Relaxed crystal structures

LiCoO2 (P63mc), relaxed in r2SCAN:
{"group": "P6_3mc", "cell": {"a": 2.797, "c": 9.464}, "sites": [["Co", "2b", "1/3", "2/3", 0], ["Li", "2b", "1/3", "2/3", 0.2575], ["O", "2a", 0, 0, 0.3913], ["O", "2b", "1/3", "2/3", 0.6082]]}

LiCoO2 (Pna21), relaxed in r2SCAN:
{"group": "Pna2_1", "cell": {"a": 5.483, "b": 6.226, "c": 5.01}, "sites": [["Co", "4a", 0.0807, 0.1266, 0], ["Li", "4a", 0.4212, 0.1256, 0.4977], ["O", "4a", 0.4004, 0.1371, 0.897], ["O", "4a", 0.0832, 0.1107, 0.3701]]}

LiCoO2 (C2/m), relaxed in r2SCAN:
{"group": "I2/m", "cell": {"a": 5.574, "b": 5.569, "c": 8.236, "beta": 89.04}, "sites": [["Co", "2a", 0, 0, 0], ["Co", "2c", 0.5, 0.5, 0], ["Co", "4e", 0.25, 0.25, 0.25], ["Li", "4f", 0.25, 0.25, 0.75], ["Li", "2d", 0.5, 0, 0], ["Li", "2b", 0, 0.5, 0], ["O", "4i", 0.0166, 0, 0.2645], ["O", "4i", 0.475, 0, 0.2484], ["O", "8j", 0.2538, 0.2542, 0.0183]]}

LiCoO2 (P-1), relaxed in r2SCAN:
{"group": "P-1", "cell": {"a": 4.857, "b": 5.633, "c": 6.418, "alpha": 76.65, "beta": 81.75, "gamma": 106.69}, "sites": [["Co", "1a", 0, 0, 0], ["Co", "2i", 0.5956, 0.696, 0.8002], ["Co", "2i", 0.8021, 0.1037, 0.3994], ["Li", "1c", 0, 0.5, 0], ["Li", "2i", 0.6069, 0.2118, 0.7966], ["Li", "2i", 0.1989, 0.4108, 0.597], ["O", "2i", 0.3158, 0.3517, 0.9162], ["O", "2i", 0.7005, 0.1437, 0.1239], ["O", "2i", 0.1064, 0.9691, 0.3101], ["O", "2i", 0.8952, 0.5759, 0.6965], ["O", "2i", 0.5017, 0.7669, 0.518]]}

LiCoO2 (P-1), relaxed in r2SCAN:
{"group": "P-1", "cell": {"a": 4.859, "b": 4.876, "c": 7.488, "alpha": 102.12, "beta": 108.91, "gamma": 100.3}, "sites": [["Co", "1a", 0, 0, 0], ["Co", "2i", 0.4056, 0.5053, 0.3058], ["Co", "2i", 0.7993, 0.4967, 0.1018], ["Li", "1g", 0, 0.5, 0.5], ["Li", "2i", 0.3835, -0.0164, 0.7764], ["Li", "2i", 0.8028, -0.0025, 0.5851], ["O", "2i", 0.3863, 0.2723, 0.0561], ["O", "2i", 0.8267, 0.2669, 0.8667], ["O", "2i", 0.0029, 0.2579, 0.2312], ["O", "2i", 0.2178, 0.2732, 0.6678], ["O", "2i", 0.5809, 0.2732, 0.4521]]}

LiCoO2 (P-1), relaxed in r2SCAN:
{"group": "P-1", "cell": {"a": 4.849, "b": 5.598, "c": 5.671, "alpha": 118.62, "beta": 88.68, "gamma": 106.71}, "sites": [["Co", "1a", 0, 0, 0], ["Co", "1g", 0, 0.5, 0.5], ["Co", "2i", 0.5039, 0.5035, 0.249], ["Li", "1c", 0, 0.5, 0], ["Li", "1b", 0, 0, 0.5], ["Li", "2i", 0.4982, -0.0012, 0.2595], ["O", "2i", 0.2781, 0.2702, 0.9015], ["O", "2i", 0.7655, 0.2739, 0.158], ["O", "2i", 0.26, 0.281, 0.395], ["O", "2i", 0.7514, 0.2768, 0.6255]]}

LiCoO2 (C2), relaxed in r2SCAN:
{"group": "C2", "cell": {"a": 4.848, "b": 14.15, "c": 4.878, "beta": 107.92}, "sites": [["Co", "2b", 0, 0.0922, 0.5], ["Co", "2a", 0, 0.2019, 0], ["Co", "2a", 0, 0.4017, 0], ["Co", "2a", 0, 0.6, 0], ["Co", "2a", 0, 0.8031, 0], ["Li", "2a", 0, -0.0037, 0], ["Li", "2b", 0, 0.3045, 0.5], ["Li", "2b", 0, 0.4906, 0.5], ["Li", "2b", 0, 0.7031, 0.5], ["Li", "2b", 0, 0.8982, 0.5], ["O", "4c", 0.7231, 0.0037, 0.2319], ["O", "4c", 0.7389, 0.1987, 0.2211], ["O", "4c", 0.7456, 0.394, 0.2268], ["O", "4c", 0.7382, 0.6087, 0.2353], ["O", "4c", 0.7344, 0.8022, 0.2159]]}
